Relaxed point defects in Ca3WO6 (P21/c)

Each is one defect in a periodic cell, named by the atoms that it adds and removes. Nearby atoms may have rearranged, and its site needn't be the most stable one. Unless it was free, the lattice is the bulk crystal's, which may come from another functional.

W in place of one O atom (Ca24O47W9, charge +5, atomic moments summing to 0.9 μB), loosely relaxed in r2SCAN:
80
Lattice="-11.0527 0 -0.0116 -5.4915 5.8141 7.9846 5.4915 5.8141 -7.9846" pbc="T T T"
Ca 2.643 5.458 -6.128
Ca -2.467 5.528 -5.964
O -4.776 6.086 -5.841
O 0.527 6.239 -5.774
O -6.533 4.164 -4.787
O -0.941 4.241 -4.598
W -5.346 5.406 -4.259
O -1.628 6.822 -4.266
Ca -2.649 2.898 -3.962
W -0.021 5.825 -3.976
O 1.599 4.83 -3.693
O -3.956 4.635 -3.401
O -4.403 7.22 -3.357
O 0.861 7.399 -3.301
W -6.232 7.562 -3.169
O -6.332 5.661 -2.434
O -0.538 5.453 -2.154
Ca 0.127 3.212 -1.995
Ca -2.715 6.135 -1.999
Ca -8.714 6.059 -1.902
O -7.543 8.128 -1.93
Ca -0.034 9.022 -1.88
O -7.666 2.608 -1.839
O -2.282 8.498 -1.794
O -2.084 2.663 -1.749
Ca -5.469 3.335 -1.749
Ca -5.222 9.553 -1.576
O -9.185 10.168 -0.808
O -4.283 1.889 -0.48
O -9.34 4.426 -0.507
O -3.717 4.556 -0.54
O -9.829 1.829 -0.429
O -9.86 7.657 -0.337
O -4.404 7.84 -0.334
O -3.608 10.483 -0.328
W -8.274 2.897 -0.053
Ca -5.564 5.922 -0.085
Ca -5.55 0.171 0.021
W -2.774 2.946 0.017
W -2.734 8.702 0.037
Ca -10.995 11.557 -0.045
Ca -11.098 5.739 0.074
W -8.35 8.742 0.118
O -6.728 4.002 0.254
O -1.117 9.675 0.343
O -6.761 9.794 0.331
O -1.854 7.09 0.5
O -1.78 1.343 0.605
O -7.339 1.356 0.579
O -1.303 4.009 0.578
O -7.39 7.182 0.562
Ca -10.99 2.566 1.605
O -8.813 3.21 1.782
O -3.538 3.214 1.757
Ca -11.159 8.26 1.792
O -3.309 8.978 1.831
O -8.972 9.145 1.798
Ca -5.752 2.652 1.919
Ca -2.897 5.522 1.941
Ca -5.535 8.431 1.918
Ca -8.119 5.447 1.984
O -5.099 6.147 2.114
O -10.406 6.015 2.306
O -6.442 4.194 3.465
O -12.617 6.664 3.527
O -11.885 3.136 3.668
O -7.225 6.743 3.687
Ca -3.147 2.979 3.894
Ca -8.302 2.968 3.995
W -5.57 5.842 3.958
Ca -2.754 8.686 3.982
W -10.922 6.109 4.122
O -3.894 4.948 4.202
O -4.655 7.477 4.437
O -9.595 4.845 4.571
O -10.161 7.664 4.552
O -6.023 5.507 5.795
O -11.75 5.63 5.765
Ca -13.975 6.174 5.849
Ca -8.186 6.184 6.073

W in place of one Ca atom (Ca23O48W9, charge +4), loosely relaxed in r2SCAN:
80
Lattice="-11.0527 0 -0.0116 -5.4915 5.8141 7.9846 5.4915 5.8141 -7.9846" pbc="T T T"
O -5.088 5.973 -6.127
Ca -2.769 5.467 -5.978
Ca 2.842 5.501 -6.039
O 0.6 6.091 -5.816
O -6.484 4.211 -4.573
O -0.962 4.199 -4.593
O -7.08 6.852 -4.516
O -1.598 6.81 -4.382
W -0.017 5.767 -4.024
W -5.632 5.77 -3.95
O -3.99 4.853 -3.751
O 1.549 4.768 -3.611
O -4.646 7.395 -3.608
O 0.917 7.403 -3.496
O -6.21 5.501 -2.216
O -0.597 5.481 -2.205
Ca -2.769 6.169 -2.243
Ca -8.526 6.144 -2.089
Ca -5.503 9.104 -2.102
Ca -5.513 3.123 -1.97
Ca 0.112 9.077 -2.016
Ca 0.119 3.199 -1.899
O -7.744 2.567 -1.773
O -2.117 2.631 -1.816
O -7.743 8.461 -1.757
O -2.115 8.458 -1.802
O -3.685 4.556 -0.656
O -9.254 4.397 -0.572
O -3.653 10.352 -0.554
O -9.984 1.595 -0.37
O -4.224 1.859 -0.405
O -9.878 7.742 -0.407
O -4.363 7.744 -0.439
O -9.502 10.513 -0.377
W -2.789 3.052 -0.111
W -2.837 8.712 -0.071
Ca -5.523 0.002 -0.01
Ca -11.049 5.812 -0.014
Ca -5.521 5.818 -0.011
W -8.195 2.922 0.051
W -8.253 8.573 0.09
O -1.538 1.098 0.346
O -1.071 10.023 0.338
O -6.674 3.885 0.42
O -1.16 3.875 0.382
O -6.822 9.774 0.387
O -7.397 1.276 0.534
O -7.355 7.072 0.639
O -1.79 7.228 0.551
O -3.293 3.165 1.736
O -8.932 3.169 1.776
O -8.929 8.996 1.795
O -3.298 9.062 1.753
Ca -11.164 8.433 1.873
Ca -5.527 8.506 1.945
Ca -11.156 2.545 2.001
Ca -5.529 2.524 2.088
Ca -2.524 5.485 2.074
Ca -8.276 5.462 2.221
O -4.835 6.128 2.193
O -10.449 6.151 2.187
O -11.961 4.225 3.47
O -6.398 4.232 3.583
O -12.598 6.856 3.599
O -7.06 6.772 3.737
W -5.413 5.859 3.926
Ca -13.791 2.906 3.977
Ca -8.268 2.905 3.978
W -11.028 5.859 4.005
Ca -8.268 8.721 3.982
Ca -2.744 8.721 3.988
O -9.445 4.816 4.36
O -3.965 4.773 4.491
O -10.082 7.427 4.573
O -4.561 7.414 4.557
O -11.645 5.532 5.797
Ca -13.885 6.127 6.015
Ca -8.28 6.16 5.96
O -5.96 5.645 6.099
W -16.532 5.813 7.965

W in place of one Ca atom (Ca23O48W9, charge +3, atomic moments summing to 1 μB), loosely relaxed in r2SCAN:
80
Lattice="-11.0527 0 -0.0116 -5.4915 5.8141 7.9846 5.4915 5.8141 -7.9846" pbc="T T T"
Ca -2.761 5.464 -5.984
Ca 2.844 5.496 -6.019
O -5.072 5.987 -6.034
O 0.609 6.106 -5.814
O -0.951 4.197 -4.599
O -6.48 4.191 -4.544
O -7.087 6.853 -4.502
O -1.596 6.812 -4.394
W -5.593 5.779 -4.005
W -0.019 5.775 -4.022
O -3.953 4.863 -3.757
O 1.549 4.772 -3.614
O -4.644 7.42 -3.586
O 0.919 7.395 -3.471
O -6.172 5.505 -2.238
O -0.617 5.476 -2.21
Ca -2.793 6.186 -2.223
Ca -8.471 6.125 -2.114
Ca -5.472 9.089 -2.06
Ca -5.544 3.153 -1.968
Ca 0.086 9.08 -2.011
Ca 0.124 3.2 -1.913
O -7.744 2.564 -1.791
O -2.113 2.631 -1.815
O -2.13 8.418 -1.816
O -7.736 8.46 -1.753
O -3.682 4.565 -0.654
O -9.256 4.418 -0.589
O -3.67 10.344 -0.561
O -4.219 1.857 -0.413
O -9.881 7.754 -0.406
O -4.345 7.752 -0.406
O -9.514 10.539 -0.367
O -9.925 1.684 -0.326
W -2.795 3.061 -0.111
W -2.782 8.735 -0.052
W -8.259 2.892 0.032
Ca -11.049 5.813 -0.016
Ca -5.523 5.814 -0.011
W -8.25 8.566 0.089
O -1.529 1.083 0.344
O -1.12 9.94 0.303
O -6.698 3.874 0.386
O -1.16 3.868 0.381
O -6.825 9.77 0.393
O -7.376 1.281 0.539
O -7.361 7.063 0.633
O -1.788 7.207 0.569
O -3.305 3.166 1.731
O -8.915 3.208 1.794
O -8.932 8.996 1.792
O -3.299 9.064 1.77
Ca -11.168 8.426 1.892
Ca -5.499 8.475 1.946
Ca -11.13 2.546 1.99
Ca -5.568 2.538 2.041
Ca -2.576 5.503 2.096
Ca -8.251 5.44 2.202
O -4.874 6.123 2.217
O -10.426 6.152 2.19
O -11.963 4.234 3.445
O -6.399 4.206 3.565
O -12.593 6.856 3.594
O -7.092 6.762 3.738
Ca -13.793 2.907 3.976
Ca -8.268 2.906 3.981
W -5.451 5.848 3.985
W -11.024 5.851 4.002
Ca -8.268 8.72 3.981
Ca -2.742 8.721 3.988
O -9.448 4.813 4.373
O -3.954 4.775 4.477
O -4.564 7.436 4.522
O -10.092 7.43 4.579
O -11.654 5.519 5.792
O -5.97 5.64 6.013
Ca -13.888 6.131 5.998
Ca -8.281 6.162 5.963
W -16.538 5.813 7.969
Ca -11.014 5.814 7.974
